Relaxed structures: Rh6NiAl5

Films of Rh6NiAl5 with (010) faces were cut to different thicknesses. Each has the bulk's composition, and bare surfaces. Indices refer to the conventional cell of the ordered crystal (Cmmm). On the cubic axes of the simpler crystal in which Al and Ni aren't told apart, (010) is of the type {110}. The in-plane lattice was held at the bulk's, and all atoms relaxed.

The (010) surface of Rh6NiAl5 (Cmmm), 6.3 Å film, spin-polarized, relaxed in PBEsol:
12
Lattice="5.9105 0 0 0 4.1876 0 0 0 17.2104" pbc="T T F"
Al 2.955 0 6.431
Al 0 0 6.553
Rh 1.492 2.094 6.588
Rh 4.419 2.094 6.588
Rh 1.488 0 8.605
Rh 4.423 0 8.605
Ni 0 2.094 8.605
Al 2.955 2.094 8.605
Rh 1.492 2.094 10.623
Rh 4.419 2.094 10.623
Al 0 0 10.658
Al 2.955 0 10.78

The (010) surface of Rh6NiAl5 (Cmmm), 12.6 Å film, spin-polarized, relaxed in PBEsol:
24
Lattice="5.9105 0 0 0 4.1876 0 0 0 23.4911" pbc="T T F"
Al 2.955 0 6.402
Al 0 0 6.532
Rh 1.494 2.094 6.588
Rh 4.417 2.094 6.588
Rh 1.486 0 8.629
Rh 4.424 0 8.629
Ni 0 2.094 8.584
Al 2.955 2.094 8.597
Al 0 0 10.644
Al 2.955 0 10.692
Rh 1.474 2.094 10.712
Rh 4.436 2.094 10.712
Rh 1.474 0 12.78
Rh 4.436 0 12.78
Al 0 2.094 12.847
Al 2.955 2.094 12.799
Ni 0 0 14.907
Al 2.955 0 14.894
Rh 1.486 2.094 14.862
Rh 4.424 2.094 14.862
Rh 1.494 0 16.903
Rh 4.417 0 16.903
Al 0 2.094 16.959
Al 2.955 2.094 17.09

The (010) surface of Rh6NiAl5 (Cmmm), 18.8 Å film, spin-polarized, relaxed in PBEsol:
36
Lattice="5.9105 0 0 0 4.1876 0 0 0 29.7718" pbc="T T F"
Al 2.955 0 6.399
Al 0 0 6.529
Rh 1.495 2.094 6.588
Rh 4.416 2.094 6.588
Rh 1.488 0 8.626
Rh 4.423 0 8.626
Ni 0 2.094 8.584
Al 2.955 2.094 8.597
Al 0 0 10.639
Al 2.955 0 10.69
Rh 1.474 2.094 10.713
Rh 4.437 2.094 10.713
Rh 1.476 0 12.781
Rh 4.435 0 12.781
Al 0 2.094 12.841
Al 2.955 2.094 12.792
Ni 0 0 14.886
Al 2.955 0 14.886
Rh 1.488 2.094 14.886
Rh 4.422 2.094 14.886
Al 0 2.094 16.931
Rh 1.476 0 16.99
Rh 4.435 0 16.99
Al 2.955 2.094 16.979
Al 0 0 19.133
Al 2.955 0 19.081
Rh 1.474 2.094 19.058
Rh 4.437 2.094 19.058
Rh 1.488 0 21.146
Rh 4.423 0 21.146
Ni 0 2.094 21.187
Al 2.955 2.094 21.175
Al 0 0 23.243
Rh 1.495 2.094 23.184
Rh 4.416 2.094 23.184
Al 2.955 0 23.373
